Relaxed crystal structures

TaSe3 (P21/m), relaxed in r2SCAN+D4:
{"group": "P2_1/m", "cell": {"a": 10.144, "b": 3.493, "c": 15.633, "beta": 108.31}, "sites": [["Ta", "2e", 0.0336, 0.25, 0.3827], ["Ta", "2e", 0.3362, 0.25, 0.0397], ["Ta", "2e", 0.3877, 0.25, 0.7059], ["Se", "2e", 0.1222, 0.25, 0.5668], ["Se", "2e", 0.4097, 0.25, 0.224], ["Se", "2e", 0.4618, 0.25, 0.907], ["Se", "2e", 0.5835, 0.25, 0.4126], ["Se", "2e", 0.7585, 0.25, 0.5844], ["Se", "2e", 0.7767, 0.25, 0.2525], ["Se", "2e", 0.8236, 0.25, 0.0746], ["Se", "2e", 0.8356, 0.25, 0.9248], ["Se", "2e", 0.9383, 0.25, 0.7362]]}

Ta3Se2 (I4/mmm), relaxed in r2SCAN+D4:
{"group": "I4/mmm", "cell": {"a": 3.379, "c": 17.216}, "sites": [["Ta", "2a", 0, 0, 0], ["Ta", "4e", 0, 0, 0.4095], ["Se", "4e", 0, 0, 0.1627]]}

Ta5Se2 (I4/mmm), relaxed in r2SCAN+D4:
{"group": "I4/mmm", "cell": {"a": 3.357, "c": 23.602}, "sites": [["Ta", "2a", 0, 0, 0], ["Ta", "4e", 0, 0, 0.4322], ["Ta", "4e", 0, 0, 0.1365], ["Se", "4e", 0, 0, 0.3113]]}

TaSe2 (P63/mmc), relaxed in r2SCAN+D4:
{"group": "P6_3/mmc", "cell": {"a": 3.476, "c": 25.706}, "sites": [["Ta", "2a", 0, 0, 0], ["Ta", "2b", 0, 0, 0.25], ["Se", "4f", "1/3", "2/3", 0.0637], ["Se", "4f", "1/3", "2/3", 0.6857]]}

Ta37Se30 (Pm), relaxed in r2SCAN+D4:
{"group": "Pm", "cell": {"a": 23.665, "b": 3.393, "c": 17.111, "beta": 88.7}, "sites": [["Se", "1a", 0, 0, 0.0938], ["Se", "1a", 0.1418, 0, 0.095], ["Se", "1a", 0.2844, 0, 0.0943], ["Se", "1a", 0.4268, 0, 0.0907], ["Se", "1a", 0.571, 0, 0.0892], ["Se", "1a", 0.7139, 0, 0.0888], ["Se", "1a", 0.8571, 0, 0.0923], ["Ta", "1b", 0.0695, 0.5, 0.1653], ["Ta", "1b", 0.212, 0.5, 0.1658], ["Ta", "1b", 0.3552, 0.5, 0.1632], ["Ta", "1b", 0.4982, 0.5, 0.1625], ["Ta", "1b", 0.6409, 0.5, 0.1593], ["Ta", "1b", 0.7838, 0.5, 0.1616], ["Ta", "1b", 0.9271, 0.5, 0.1639], ["Ta", "1a", -0.0033, 0, 0.2599], ["Ta", "1a", 0.139, 0, 0.261], ["Ta", "1a", 0.2815, 0, 0.2602], ["Ta", "1a", 0.4244, 0, 0.2568], ["Ta", "1a", 0.5684, 0, 0.255], ["Ta", "1a", 0.7118, 0, 0.2554], ["Ta", "1a", 0.8544, 0, 0.2581], ["Ta", "1b", 0.0663, 0.5, 0.3496], ["Ta", "1b", 0.209, 0.5, 0.3498], ["Ta", "1b", 0.3512, 0.5, 0.3478], ["Ta", "1b", 0.4951, 0.5, 0.343], ["Ta", "1b", 0.6396, 0.5, 0.3434], ["Ta", "1b", 0.7813, 0.5, 0.3458], ["Ta", "1b", 0.9237, 0.5, 0.348], ["Ta", "1a", -0.0067, 0, 0.444], ["Ta", "1a", 0.2785, 0, 0.4447], ["Ta", "1a", 0.418, 0, 0.4413], ["Ta", "1a", 0.5079, 0, 0.6083], ["Ta", "1a", 0.5694, 0, 0.4384], ["Ta", "1a", 0.7092, 0, 0.4399], ["Ta", "1a", 0.8512, 0, 0.4423], ["Se", "1b", 0.0631, 0.5, 0.5163], ["Se", "1b", 0.206, 0.5, 0.5157], ["Se", "1b", 0.3491, 0.5, 0.5157], ["Se", "1b", 0.4926, 0.5, 0.5013], ["Se", "1b", 0.6363, 0.5, 0.5107], ["Se", "1b", 0.7785, 0.5, 0.512], ["Se", "1b", 0.9207, 0.5, 0.5142], ["Ta", "1a", 0.1357, 0, 0.4449], ["Se", "1a", 0.0874, 0, 0.7167], ["Se", "1b", 0.2106, 0.5, 0.7187], ["Se", "1a", 0.3326, 0, 0.7111], ["Se", "1b", 0.4544, 0.5, 0.6945], ["Se", "1a", 0.5885, 0, 0.6974], ["Se", "1b", 0.7115, 0.5, 0.6971], ["Se", "1a", 0.8366, 0, 0.7041], ["Se", "1b", 0.9648, 0.5, 0.7072], ["Ta", "1a", -0.0013, 0, 0.8098], ["Ta", "1b", 0.1258, 0.5, 0.8158], ["Ta", "1a", 0.2522, 0, 0.8151], ["Ta", "1b", 0.3775, 0.5, 0.8057], ["Ta", "1a", 0.5025, 0, 0.7981], ["Ta", "1b", 0.6269, 0.5, 0.7968], ["Ta", "1a", 0.747, 0, 0.7969], ["Ta", "1b", 0.8794, 0.5, 0.8014], ["Se", "1a", 0.0799, 0, 0.9108], ["Se", "1b", 0.2087, 0.5, 0.9141], ["Se", "1a", 0.3375, 0, 0.9065], ["Se", "1b", 0.4623, 0.5, 0.8978], ["Se", "1a", 0.5835, 0, 0.8943], ["Se", "1b", 0.7063, 0.5, 0.8966], ["Se", "1a", 0.8294, 0, 0.8939], ["Se", "1b", 0.9547, 0.5, 0.9075]]}
